Relaxed structures: Im-3m Na(110) on Cmc21 WP2(010)

10 cells of Na(110) on 8 of WP2(010), with [1-12] along [10-2]; the film is strained by +2.8% and −0.8% in the plane and −0.3% along its normal. The learned potential PET-MAD placed the film on the substrate, for up to three pairs of terminations. DFT then relaxed up to 6 Å on each side of the interface, with the rest of the substrate held and the rest of the film rigid, and the same atoms of each slab alone.

The interface (Na40P96W48), relaxed in r2SCAN+rVV10:
184
Lattice="3.1716 9.9445 0 -12.6863 0 0 0 0 40.32" pbc="T T F"
P -11.097 3.789 6.968
P -7.925 3.789 6.968
P -4.753 3.789 6.968
P -1.582 3.789 6.968
P -7.925 8.761 6.968
P -4.753 8.761 6.968
P -1.582 8.761 6.968
P 1.59 8.761 6.968
P -11.097 0.565 8.336
P -7.925 0.565 8.336
P -4.753 0.565 8.336
P -1.582 0.565 8.336
P -7.925 5.537 8.336
P -4.753 5.537 8.336
P -1.582 5.537 8.336
P 1.59 5.537 8.336
W -9.511 2.5 8.377
W -6.339 2.5 8.377
W -3.168 2.5 8.377
W 0.004 2.5 8.377
W -9.511 7.472 8.377
W -6.339 7.472 8.377
W -3.168 7.472 8.377
W 0.004 7.472 8.377
P -11.096 3.082 10.111
P -7.925 3.082 10.111
P -4.753 3.082 10.111
P -1.582 3.082 10.111
P -7.925 8.055 10.111
P -4.753 8.055 10.111
P -1.582 8.055 10.111
P 1.59 8.055 10.111
W -12.683 -0.001 10.274
W -9.511 -0.001 10.274
W -6.34 -0.001 10.274
W -3.168 -0.001 10.274
W -9.511 4.971 10.274
W -6.34 4.971 10.274
W -3.168 4.971 10.274
W 0.003 4.971 10.274
P -11.098 1.459 11.509
P -7.926 1.459 11.509
P -4.755 1.459 11.509
P -1.583 1.459 11.509
P -7.926 6.431 11.509
P -4.755 6.431 11.509
P -1.583 6.431 11.509
P 1.588 6.431 11.509
P -9.515 3.981 12.602
P -6.343 3.981 12.602
P -3.172 3.981 12.602
P 0 3.981 12.602
P -9.515 8.953 12.602
P -6.343 8.953 12.602
P -3.172 8.953 12.602
P 0 8.953 12.602
W -11.101 2.482 13.8
W -7.929 2.482 13.8
W -4.757 2.482 13.8
W -1.586 2.482 13.8
W -7.929 7.455 13.8
W -4.757 7.455 13.8
W -1.586 7.455 13.8
W 1.586 7.455 13.8
P -9.515 0.583 14.065
P -6.343 0.583 14.065
P -3.172 0.583 14.065
P 0 0.583 14.065
P -9.515 5.555 14.065
P -6.343 5.555 14.065
P -3.172 5.555 14.065
P 0 5.555 14.065
P -9.515 3.069 15.614
P -6.343 3.069 15.614
P -3.172 3.069 15.614
P 0 3.069 15.614
P -9.515 8.041 15.614
P -6.343 8.041 15.614
P -3.172 8.041 15.614
P 0 8.041 15.614
W -7.929 4.968 15.879
W -4.757 4.968 15.879
W -1.586 4.968 15.879
W 1.586 4.968 15.879
W -7.929 9.941 15.879
W -4.757 9.941 15.879
W -1.586 9.941 15.879
W 1.586 9.941 15.879
P -9.515 1.495 17.077
P -6.343 1.495 17.077
P -3.172 1.495 17.077
P 0 1.495 17.077
P -9.515 6.467 17.077
P -6.343 6.467 17.077
P -3.172 6.467 17.077
P 0 6.467 17.077
P -11.102 3.934 18.159
P -7.929 3.931 18.164
P -4.755 3.939 18.167
P -1.589 3.941 18.164
P -7.932 8.912 18.166
P -4.76 8.909 18.158
P -1.583 8.907 18.162
P 1.587 8.908 18.17
W -9.517 2.46 19.408
W -6.341 2.459 19.413
W -3.171 2.462 19.411
W -0.006 2.466 19.407
W -9.514 7.43 19.415
W -6.347 7.436 19.402
W -3.173 7.439 19.405
W 0 7.434 19.415
P -11.117 0.569 19.583
P -7.943 0.573 19.568
P -4.738 0.568 19.575
P -1.579 0.563 19.59
P -7.921 5.537 19.573
P -4.753 5.543 19.581
P -1.609 5.545 19.581
P 1.591 5.542 19.571
P -11.113 3.033 21.305
P -7.934 2.994 21.325
P -4.76 3.001 21.309
P -1.575 3.028 21.302
W -9.506 4.927 21.318
W -6.338 4.928 21.313
W -3.182 4.948 21.346
W -0.008 4.947 21.309
P -7.912 7.971 21.307
P -4.755 8.009 21.292
P -1.599 8 21.321
P 1.578 7.965 21.32
W -9.511 9.903 21.337
W -6.35 9.918 21.325
W -3.177 9.917 21.303
W 0.007 9.903 21.335
P -4.769 1.21 22.716
P -11.098 1.271 22.698
P -1.581 1.272 22.695
P -7.913 6.18 22.714
P -1.585 6.217 22.727
P 1.597 6.156 22.722
P -4.796 6.27 22.691
P -7.928 1.186 22.76
Na -9.557 3.172 24.121
Na -6.239 3.216 24.107
Na -0.236 3.611 24.141
Na 0.147 8.065 24.146
Na -6.467 8.22 24.15
Na -3.135 8.568 24.121
Na -12.599 0.163 24.776
Na -3.334 5.185 24.783
Na -3.189 1.503 24.997
Na -9.479 6.528 24.988
Na -9.176 1.139 27.126
Na -1.194 6.264 27.404
Na -5.622 0.244 27.489
Na -7.044 4.309 27.469
Na -4.727 7.247 27.518
Na -0.121 2.223 27.637
Na 1.05 9.085 27.63
Na -10.588 4.954 27.703
Na -8.176 8.223 27.733
Na -3.537 3.362 27.802
Na -12.073 0.226 30.547
Na -2.876 1.22 30.547
Na -6.364 2.215 30.547
Na -9.853 3.209 30.547
Na -0.655 4.204 30.547
Na -4.144 5.198 30.547
Na -7.633 6.193 30.547
Na 1.565 7.187 30.547
Na -1.924 8.181 30.547
Na -5.413 9.176 30.547
Na -5.73 0.23 33.494
Na -9.219 1.224 33.494
Na -0.021 2.219 33.494
Na -3.51 3.213 33.494
Na -6.998 4.208 33.494
Na -10.487 5.202 33.494
Na -1.29 6.197 33.494
Na -4.778 7.191 33.494
Na -8.267 8.185 33.494
Na 0.93 9.18 33.494

The strained slab of Im-3m Na(110) alone (Na40), relaxed in r2SCAN+rVV10:
40
Lattice="3.1716 9.9445 0 -12.6863 0 0 0 0 22.4" pbc="T T F"
Na -12.055 0.226 6.806
Na -2.857 1.202 6.808
Na -6.352 2.191 6.806
Na -9.832 3.202 6.821
Na -0.639 4.197 6.796
Na -4.125 5.177 6.798
Na -7.622 6.168 6.822
Na 1.588 7.184 6.818
Na -1.909 8.162 6.814
Na -5.398 9.158 6.817
Na -5.725 0.203 9.709
Na -9.205 1.205 9.713
Na -0.002 2.217 9.706
Na -3.505 3.193 9.702
Na -6.984 4.179 9.714
Na -10.463 5.197 9.712
Na -1.273 6.173 9.708
Na -4.775 7.153 9.707
Na -8.261 8.18 9.707
Na 0.935 9.173 9.715
Na -12.076 0.211 12.657
Na -2.878 1.205 12.657
Na -6.367 2.2 12.657
Na -9.855 3.194 12.657
Na -0.658 4.188 12.657
Na -4.147 5.183 12.657
Na -7.635 6.177 12.657
Na 1.562 7.172 12.657
Na -1.927 8.166 12.657
Na -5.415 9.161 12.657
Na -5.732 0.215 15.604
Na -9.221 1.209 15.604
Na -0.023 2.204 15.604
Na -3.512 3.198 15.604
Na -7.001 4.192 15.604
Na -10.49 5.187 15.604
Na -1.292 6.181 15.604
Na -4.781 7.176 15.604
Na -8.27 8.17 15.604
Na 0.928 9.165 15.604
